Relaxed crystal structures

Zr2Te5 (P63/mmc), relaxed in r2SCAN+rVV10:
{"group": "P6_3/mmc", "cell": {"a": 3.967, "c": 33.637}, "sites": [["Zr", "4f", "1/3", "2/3", 0.6092], ["Te", "2c", "1/3", "2/3", 0.25], ["Te", "4e", 0, 0, 0.0571], ["Te", "4f", "1/3", "2/3", 0.1627]]}

Zr2Te5 (P21/m), relaxed in r2SCAN+rVV10:
{"group": "P2_1/m", "cell": {"a": 11.753, "b": 3.997, "c": 10.1, "beta": 114.21}, "sites": [["Zr", "2e", 0.133, 0.25, 0.2377], ["Zr", "2e", 0.3977, 0.75, 0.0846], ["Te", "2e", 0.1313, 0.75, 0.0186], ["Te", "2e", -0.0078, 0.75, 0.3278], ["Te", "2e", 0.2469, 0.75, 0.4734], ["Te", "2e", 0.4202, 0.25, 0.2985], ["Te", "2e", 0.6584, 0.75, 0.1458]]}

Zr2Te5 (C2/m), relaxed in r2SCAN+rVV10:
{"group": "C2/m", "cell": {"a": 33.643, "b": 3.959, "c": 5.969, "beta": 95.29}, "sites": [["Zr", "4i", 0.0522, 0.5, 0.0269], ["Zr", "4i", 0.1508, 0, 0.5785], ["Te", "4i", 0.1163, 0, 0.0603], ["Te", "4i", 0.0842, 0.5, 0.544], ["Te", "4i", 0.1995, 0.5, 0.3617], ["Te", "4i", 0.2006, 0.5, 0.844], ["Te", "4i", 0, 0, 0.2472]]}

Zr2Te5 (P21/m), relaxed in r2SCAN+rVV10:
{"group": "P2_1/m", "cell": {"a": 23.153, "b": 3.99, "c": 10.107, "beta": 112.74}, "sites": [["Zr", "2e", 0.2011, 0.25, 0.3913], ["Zr", "2e", 0.0773, 0.75, 0.9226], ["Zr", "2e", 0.339, 0.75, 0.2519], ["Zr", "2e", 0.4456, 0.25, 0.0834], ["Te", "2e", 0.204, 0.75, 0.1783], ["Te", "2e", 0.0654, 0.25, 0.129], ["Te", "2e", 0.1285, 0.75, 0.4765], ["Te", "2e", 0.2557, 0.75, 0.6267], ["Te", "2e", 0.1528, 0.25, 0.8395], ["Te", "2e", 0.0254, 0.25, 0.6907], ["Te", "2e", 0.3478, 0.25, 0.4623], ["Te", "2e", 0.4711, 0.75, 0.3087], ["Te", "2e", 0.3132, 0.25, 0.0236], ["Te", "2e", 0.579, 0.25, 0.1421]]}

Zr2Te5 (Cmcm), relaxed in r2SCAN+rVV10:
{"group": "Cmcm", "cell": {"a": 4.073, "b": 39.776, "c": 4.723}, "sites": [["Zr", "4c", 0, 0.7993, 0.25], ["Zr", "4c", 0, 0.5979, 0.25], ["Te", "4c", 0, 0.2439, 0.25], ["Te", "4c", 0, 0.6737, 0.25], ["Te", "4c", 0, 0.8752, 0.25], ["Te", "4c", 0, 0.4517, 0.25], ["Te", "4c", 0, 0.0443, 0.25]]}

Zr2Te5 (C2/m), relaxed in r2SCAN+rVV10:
{"group": "C2/m", "cell": {"a": 21.397, "b": 3.993, "c": 11.712, "beta": 115.27}, "sites": [["Zr", "4i", 0.363, 0, 0.1376], ["Zr", "4i", 0.2904, 0.5, 0.3987], ["Te", "4i", 0.2584, 0.5, 0.131], ["Te", "4i", 0.4085, 0.5, 0.0003], ["Te", "4i", 0.4744, 0.5, 0.2583], ["Te", "4i", 0.3923, 0, 0.4268], ["Te", "4i", 0.3194, 0.5, 0.6619]]}
